Relaxed structures: P-3m1 CaMg2N2(0001) on Fm-3m HfO2(111)

1 cell of CaMg2N2(0001) on 1 of HfO2(111), with [2-1-10] along [10-1]; the film is strained by +1.1% and +1.1% in the plane and −0.6% along its normal. The learned potential PET-MAD placed the film on the substrate, for up to three pairs of terminations. DFT then relaxed up to 6 Å on each side of the interface, with the rest of the substrate held and the rest of the film rigid, and the same atoms of each slab alone.

The interface (3 Ca, 7 Hf, 6 Mg, 6 N and 14 O atoms), relaxed in r2SCAN+rVV10:
36
Lattice="3.5624 0 0 -1.7812 3.0851 0 0 0 50.4" pbc="T T F"
O 0.002 2.056 6.518
Hf 1.778 3.079 7.316
O 1.782 1.027 8.049
O 1.781 3.083 9.451
Hf 1.775 1.026 10.192
O 0 2.055 10.92
O 1.781 1.028 12.388
Hf 0 2.057 13.115
O 0 0 13.842
O 0 2.057 15.296
Hf 0 0 16.024
O 1.781 1.028 16.751
O 0 0 18.205
Hf 1.781 1.028 18.932
O 0 2.057 19.659
O 1.781 1.028 21.13
Hf 0 2.057 21.861
O 0 0 22.599
O 0 2.057 24.018
Hf 0 0 24.754
O 1.782 1.029 25.459
Mg 1.782 1.029 27.433
N 0.001 0 27.972
Ca 0.001 2.057 29.573
N 1.782 1.029 31.179
Mg 0.001 0.001 31.736
Mg 1.782 1.029 33.422
N 0.001 0.001 33.974
Ca 0.001 2.057 35.584
N 1.782 1.029 37.193
Mg 0.001 0.001 37.746
Mg 1.783 1.029 39.422
N 0.002 0 39.963
Ca 0.008 2.062 41.578
N 1.783 1.03 43.173
Mg 0.001 0.003 43.754

The strained slab of P-3m1 CaMg2N2(0001) alone (3 Ca, 6 Mg and 6 N atoms), relaxed in r2SCAN+rVV10:
15
Lattice="3.5624 0 0 -1.7812 3.0851 0 0 0 30.24" pbc="T T F"
Mg 1.784 1.03 6.943
N 0.003 0.002 7.537
Ca 0.003 2.059 9.116
N 1.784 1.031 10.721
Mg 0.003 0.003 11.276
Mg 1.784 1.031 12.958
N 0.003 0.003 13.51
Ca 0.003 2.059 15.12
N 1.784 1.031 16.73
Mg 0.003 0.003 17.282
Mg 1.784 1.031 18.958
N 0.004 0.003 19.499
Ca 0.01 2.064 21.114
N 1.785 1.032 22.709
Mg 0.003 0.005 23.291
